Relaxed crystal structures

LiFeSe2 (Pc), relaxed in r2SCAN+rVV10:
{"group": "Pc", "cell": {"a": 6.643, "b": 3.98, "c": 6.886, "beta": 90.39}, "sites": [["Li", "2a", 0, 0.2322, 0], ["Fe", "2a", 0.4747, 0.2493, 0.3334], ["Se", "2a", 0.1345, 0.2672, 0.334], ["Se", "2a", 0.6071, 0.257, 0.9983]]}

AgFeSe2 (R3m), relaxed in r2SCAN+rVV10:
{"group": "R3m", "cell": {"a": 4.015, "c": 20.422}, "sites": [["Fe", "3a", 0, 0, 0], ["Ag", "3a", 0, 0, 0.501], ["Se", "3a", 0, 0, 0.1115], ["Se", "3a", 0, 0, 0.6278]]}

CoMnSe2 (R3m), relaxed in HSE06+D3:
{"group": "R3m", "cell": {"a": 4.005, "c": 19.829}, "sites": [["Co", "3a", 0, 0, 0], ["Mn", "3a", 0, 0, 0.5018], ["Se", "3a", 0, 0, 0.1215], ["Se", "3a", 0, 0, 0.6283]]}

NiMnSe2 (R3m), relaxed in r2SCAN+rVV10:
{"group": "R3m", "cell": {"a": 3.971, "c": 18.893}, "sites": [["Ni", "3a", 0, 0, 0], ["Mn", "3a", 0, 0, 0.5101], ["Se", "3a", 0, 0, 0.1247], ["Se", "3a", 0, 0, 0.6388]]}

CuFeSe2 (R3m), relaxed in r2SCAN+rVV10:
{"group": "R3m", "cell": {"a": 3.871, "c": 19.059}, "sites": [["Fe", "3a", 0, 0, 0], ["Cu", "3a", 0, 0, 0.7465], ["Se", "3a", 0, 0, 0.1247], ["Se", "3a", 0, 0, 0.6164]]}

AgFeSe2 (Pc), relaxed in r2SCAN+rVV10:
{"group": "Pc", "cell": {"a": 6.811, "b": 4.076, "c": 7.214, "beta": 111.83}, "sites": [["Ag", "2a", 0, 0.2275, 0], ["Fe", "2a", 0.2641, 0.2553, 0.7627], ["Se", "2a", 0.4127, 0.2569, 0.1498], ["Se", "2a", 0.8755, 0.2707, 0.6275]]}

LiFeSe2 (R3m), relaxed in r2SCAN+rVV10:
{"group": "R3m", "cell": {"a": 4.075, "c": 18.359}, "sites": [["Fe", "3a", 0, 0, 0], ["Li", "3a", 0, 0, 0.7686], ["Se", "3a", 0, 0, 0.1253], ["Se", "3a", 0, 0, 0.6233]]}
